Relaxed crystal structures

CsMn2P2 (I4/mmm), relaxed in PBE:
{"group": "I4/mmm", "cell": {"a": 3.815, "c": 14.794}, "sites": [["Cs", "2a", 0, 0, 0], ["Mn", "4d", 0, 0.5, 0.25], ["P", "4e", 0, 0, 0.3338]]}

CsMnTe2 (C2/c), relaxed in PBE:
{"group": "C2/c", "cell": {"a": 7.529, "b": 14.448, "c": 6.616, "beta": 115.88}, "sites": [["Cs", "4e", 0, 0.3675, 0.25], ["Mn", "4e", 0, 0.9987, 0.25], ["Te", "8f", 0.1497, 0.1197, 0.0769]]}

CsMnTe2 (I-42d), relaxed in PBE:
{"group": "I-42d", "cell": {"a": 8.41, "c": 9.024}, "sites": [["Cs", "4b", 0, 0, 0.5], ["Mn", "4a", 0, 0, 0], ["Te", "8d", 0.1313, 0.25, 0.125]]}

CsMnP (P4/nmm), relaxed in PBE:
{"group": "P4/nmm", "origin": 1, "cell": {"a": 4.045, "c": 12.505}, "sites": [["Mn", "2a", 0, 0, 0], ["P", "2c", 0, 0.5, 0.1001], ["Cs", "2c", 0, 0.5, 0.7347]]}

Cs2MnP2 (Ibam), relaxed in PBE:
{"group": "Ibam", "cell": {"a": 8.059, "b": 14.135, "c": 5.877}, "sites": [["Mn", "4a", 0, 0, 0.25], ["P", "8j", 0.1455, 0.0843, 0], ["Cs", "8j", 0.1668, 0.3498, 0]]}

CsLiMnP2 (I-4m2), relaxed in PBE:
{"group": "I-4m2", "cell": {"a": 4.11, "c": 14.156}, "sites": [["Cs", "2a", 0, 0, 0], ["Mn", "2c", 0, 0.5, 0.25], ["Li", "2d", 0, 0.5, 0.75], ["P", "4e", 0, 0, 0.3307]]}

Cs2Mn3Te4 (Ibam), relaxed in PBE:
{"group": "Ibam", "cell": {"a": 6.377, "b": 12.739, "c": 15.693}, "sites": [["Cs", "8j", 0.2417, 0.3756, 0], ["Mn", "4a", 0, 0, 0.25], ["Mn", "8g", 0, 0.2507, 0.25], ["Te", "16k", 0.2403, 0.1286, 0.1517]]}

Cs3Mn4Te6 (F222), relaxed in PBE:
{"group": "F222", "cell": {"a": 6.327, "b": 19.042, "c": 15.542}, "sites": [["Mn", "4a", 0, 0, 0], ["Mn", "4b", 0, 0, 0.5], ["Mn", "8f", 0, 0.1685, 0], ["Te", "16k", 0.2463, 0.0825, 0.0971], ["Te", "8h", 0.25, 0.25, 0.9035], ["Cs", "4c", 0.25, 0.25, 0.25], ["Cs", "8i", 0.25, 0.9147, 0.25]]}

Cs3Mn6Te8 (C2), relaxed in PBE:
{"group": "C2", "cell": {"a": 12.397, "b": 12.41, "c": 8.63, "beta": 111.13}, "sites": [["Mn", "2a", 0, 0.0025, 0], ["Mn", "2a", 0, 0.5, 0], ["Mn", "2a", 0, 0.2501, 0], ["Mn", "2a", 0, 0.7499, 0], ["Mn", "4c", 0.251, 0.0012, 0.003], ["Te", "4c", 0.1726, 0.1255, 0.1945], ["Te", "4c", 0.1718, 0.6229, 0.1932], ["Te", "4c", 0.9239, 0.8776, 0.1914], ["Te", "4c", 0.9264, 0.3768, 0.1943], ["Cs", "2b", 0, 0.1247, 0.5], ["Cs", "4c", 0.2492, 0.8762, 0.4985]]}

Cs3MnTe3 (P63/m), relaxed in PBE:
{"group": "P6_3/m", "cell": {"a": 10.878, "c": 7.836}, "sites": [["Mn", "2c", "1/3", "2/3", 0.25], ["Te", "6h", 0.1136, 0.4195, 0.25], ["Cs", "6h", 0.3737, 0.2823, 0.25]]}

CsMn3Te4 (P2), relaxed in PBE:
{"group": "P2", "cell": {"a": 5.921, "b": 5.926, "c": 9.09, "beta": 108.38}, "sites": [["Mn", "1a", 0, 0, 0], ["Mn", "1a", 0, 0.5025, 0], ["Mn", "1c", 0.5, 0.0011, 0], ["Te", "2e", 0.3411, 0.2518, 0.1885], ["Te", "2e", 0.8398, 0.7505, 0.1888], ["Cs", "1b", 0, 0.2421, 0.5]]}
